Relaxed surfaces of Nd6Sr21O26 (I4/mmm)

Miller indices refer to the conventional cell with roughly a = 10.9 Å, c = 15.4 Å. A slab's termination, or an adsorbate's site, needn't be the most stable one. Unless it was free, the lattice is the bulk crystal's, which may come from another functional.

A (110) slab (12 Nd, 52 O and 42 Sr atoms), relaxed in r2SCAN:
106
Lattice="10.9002 0 0 0.04 10.9002 0 0 0 28.4922" pbc="T T F"
Sr 5.47 5.45 7.519
Sr 1.805 1.798 7.661
Sr 5.473 1.817 7.709
Sr 9.103 5.434 7.709
Sr 1.837 5.466 7.709
Sr 5.468 9.083 7.709
Sr 9.135 9.102 7.661
Nd 9.088 1.819 7.873
O 7.405 3.508 7.918
O 3.536 7.392 7.918
Nd 1.852 9.081 7.873
O 0 0 7.958
O 7.373 0.113 7.955
O 10.8 3.528 7.955
O 3.67 3.656 8.036
O 7.271 7.244 8.036
O 0.14 7.372 7.955
O 3.567 10.787 7.955
O 9.097 1.81 10.253
O 5.365 1.873 10.333
O 1.892 5.359 10.333
O 9.048 5.542 10.333
O 5.575 9.028 10.333
O 1.844 9.09 10.253
Sr 0 0 10.42
Sr 7.255 0.012 10.399
O 1.884 1.877 10.371
Nd 3.578 3.565 10.353
Sr 7.3 3.614 10.397
Sr 10.902 3.645 10.399
Sr 0.038 7.255 10.399
Sr 3.641 7.286 10.397
Nd 7.362 7.335 10.353
O 9.057 9.023 10.371
Sr 3.685 10.888 10.399
O 3.628 3.614 12.876
O 7.312 7.286 12.876
O 0 0 12.957
O 7.324 0.064 12.969
Sr 1.81 1.803 12.981
Sr 5.454 1.822 12.961
Nd 9.077 1.83 13.007
O 7.317 3.596 13.02
O 10.849 3.576 12.969
Sr 1.842 5.447 12.961
Sr 5.47 5.45 13.033
Sr 9.098 5.453 12.961
O 0.091 7.324 12.969
O 3.623 7.304 13.02
Nd 1.863 9.07 13.007
Sr 5.486 9.078 12.961
Sr 9.13 9.097 12.981
O 3.616 10.836 12.969
Sr 0 0 15.459
Sr 3.628 0.003 15.531
O 5.521 1.874 15.523
O 9.053 1.854 15.472
Sr 0.016 3.628 15.531
Sr 3.66 3.647 15.511
Nd 7.293 3.62 15.485
O 9.046 5.386 15.523
O 1.894 5.515 15.523
O 5.47 5.45 15.536
Nd 3.647 7.28 15.485
Sr 7.28 7.253 15.511
Sr 10.924 7.272 15.531
O 1.887 9.046 15.472
O 5.419 9.027 15.523
Sr 7.312 10.897 15.531
O 1.842 1.836 15.616
O 9.098 9.065 15.616
Sr 5.469 1.805 18.094
Sr 9.071 1.836 18.096
Nd 1.892 1.885 18.139
O 3.587 3.573 18.121
Sr 9.115 5.438 18.094
Sr 1.825 5.462 18.094
Sr 5.47 5.45 18.072
O 7.354 7.327 18.121
Nd 9.048 9.015 18.139
Sr 1.869 9.064 18.096
Sr 5.472 9.095 18.094
O 3.578 0.091 18.159
O 0.105 3.577 18.159
O 7.274 3.64 18.239
O 3.666 7.26 18.239
O 10.836 7.323 18.159
O 7.362 10.809 18.159
O 1.801 1.794 20.456
O 5.57 1.922 20.537
O 8.997 5.337 20.537
O 5.47 5.45 20.534
O 1.943 5.563 20.537
O 5.37 8.978 20.537
O 9.14 9.106 20.456
O 8.966 1.942 20.574
Nd 7.282 3.631 20.619
Nd 3.658 7.269 20.619
O 1.975 8.958 20.574
Sr 7.267 0.016 20.783
Sr 10.898 3.633 20.783
Sr 3.665 3.652 20.832
Sr 7.275 7.248 20.832
Sr 0.043 7.267 20.783
Sr 3.673 10.884 20.783
Sr 0 0 20.974

A (114) slab (18 Nd, 78 O and 63 Sr atoms), relaxed in r2SCAN with the first 70 atoms held:
159
Lattice="15.387 0 0 7.6935 17.2158 0 0 0 28.296" pbc="T T F"
O 5.127 5.749 12.348
O 10.26 5.749 12.348
O 2.561 0.051 12.423
Sr 5.07 0.051 12.423
Sr 10.317 0.051 12.423
O 12.826 0.051 12.423
Sr 15.387 0.051 12.423
Sr 7.693 5.77 12.412
Sr 12.823 5.791 12.424
Sr 17.951 5.791 12.424
O 15.387 5.887 12.395
Sr 10.257 11.526 12.421
Sr 15.387 11.547 12.433
Sr 20.517 11.526 12.421
O 7.693 11.43 12.45
O 12.82 11.568 12.498
O 17.954 11.568 12.498
O 2.567 3.461 13.496
O 12.82 3.461 13.496
Nd 7.693 9.194 13.49
O 15.387 9.205 13.512
O 7.693 3.417 13.635
Sr 5.13 3.497 13.575
Sr 10.257 3.497 13.575
Sr 15.387 3.5 13.551
O 5.228 9.227 13.556
O 10.159 9.227 13.556
Sr 12.81 9.244 13.589
Sr 17.964 9.244 13.589
O 12.748 14.907 13.606
Sr 15.387 14.922 13.599
O 18.026 14.907 13.606
O 7.693 14.977 13.571
Nd 10.259 14.974 13.573
Nd 20.515 14.974 13.573
Sr 2.577 1.197 14.707
O 5.228 1.214 14.74
O 10.159 1.214 14.74
Sr 12.81 1.197 14.707
Sr 5.13 6.943 14.721
Sr 10.257 6.943 14.721
Sr 15.387 6.941 14.745
O 7.693 7.024 14.661
Sr 7.693 12.735 14.697
O 10.333 12.749 14.69
Nd 12.822 12.683 14.723
O 15.387 12.679 14.725
Nd 17.952 12.683 14.723
O 20.441 12.749 14.69
Nd 7.693 1.247 14.806
O 15.387 1.236 14.784
O 12.82 6.98 14.8
O 17.954 6.98 14.8
O 10.26 16.089 15.798
O 20.514 16.089 15.798
O 15.387 16.226 15.846
O 15.387 4.554 15.901
Sr 2.564 4.65 15.872
O 5.127 4.692 15.948
Sr 7.693 4.671 15.884
O 10.26 4.692 15.948
Sr 12.823 4.65 15.872
Sr 5.07 10.39 15.873
Sr 10.317 10.39 15.873
O 12.826 10.39 15.873
Sr 15.387 10.39 15.873
O 17.948 10.39 15.873
Sr 7.693 16.11 15.863
Sr 12.823 16.13 15.875
Sr 17.951 16.13 15.875
Sr 7.693 3.211 7.75
Sr 2.484 3.265 7.784
Sr 12.903 3.265 7.784
O 15.387 3.132 8.1
O 5.199 3.238 8.202
O 10.188 3.238 8.202
Sr 15.387 0.89 8.8
Sr 5.113 0.954 8.864
Sr 10.274 0.954 8.864
Sr 12.457 7.823 8.881
Sr 18.317 7.823 8.881
Sr 7.693 7.144 9.004
O 7.693 1.026 9.176
O 2.549 1.161 9.247
O 12.838 1.161 9.247
O 5.147 6.824 9.294
O 10.24 6.824 9.294
Sr 15.387 4.614 9.899
Nd 5.064 4.633 9.962
O 7.693 4.63 10.005
Nd 10.323 4.633 9.962
Sr 10.218 15.964 10.024
Nd 15.387 15.962 10.014
Sr 20.556 15.964 10.024
O 2.67 4.323 10.155
O 12.717 4.323 10.155
O 7.693 16.053 10.297
O 12.982 16.075 10.288
O 17.792 16.075 10.288
Sr 7.693 13.665 11.095
Sr 12.831 13.653 11.074
Sr 17.943 13.653 11.074
Sr 7.693 2.379 11.195
Nd 2.54 2.286 11.266
Nd 12.847 2.286 11.266
O 5.007 2.372 11.314
O 10.38 2.372 11.314
O 15.387 2.358 11.339
O 12.974 7.919 11.324
O 17.8 7.919 11.324
Sr 5.159 8.059 11.309
Sr 10.228 8.059 11.309
O 15.387 13.96 11.342
Nd 15.387 8.01 11.362
O 7.693 7.943 11.452
O 10.237 13.936 11.519
O 20.537 13.936 11.519
O 7.693 2.429 16.66
O 2.312 2.469 16.671
O 13.075 2.469 16.671
O 12.842 13.725 16.781
O 17.932 13.725 16.781
O 7.693 13.716 16.95
Nd 15.387 2.399 16.972
O 5.016 8.046 16.964
O 10.371 8.046 16.964
O 15.387 8.08 16.958
Sr 7.693 8.249 17.023
Nd 12.863 8.197 17.018
Nd 17.911 8.197 17.018
Sr 5.127 2.409 17.236
Sr 10.26 2.409 17.236
Sr 10.254 13.972 17.187
Sr 15.387 13.976 17.176
Sr 20.52 13.972 17.187
O 5.302 11.572 18.006
O 10.085 11.572 18.006
O 15.387 11.588 18.004
O 7.693 6.188 18.18
O 12.689 6.205 18.161
O 18.085 6.205 18.161
Sr 15.387 5.889 18.31
Nd 5.137 6.03 18.25
Nd 10.25 6.03 18.25
Sr 12.88 11.712 18.291
Sr 17.894 11.712 18.291
Nd 7.693 11.754 18.333
O 12.832 9.305 19.062
O 17.942 9.305 19.062
O 7.693 9.487 19.158
Sr 5.115 9.6 19.532
Sr 10.272 9.6 19.532
Sr 15.387 9.553 19.526
O 5.175 7.257 20.094
O 10.212 7.257 20.094
O 15.387 7.271 20.18
Sr 7.693 7.236 20.439
Sr 12.872 7.184 20.455
Sr 17.902 7.184 20.455
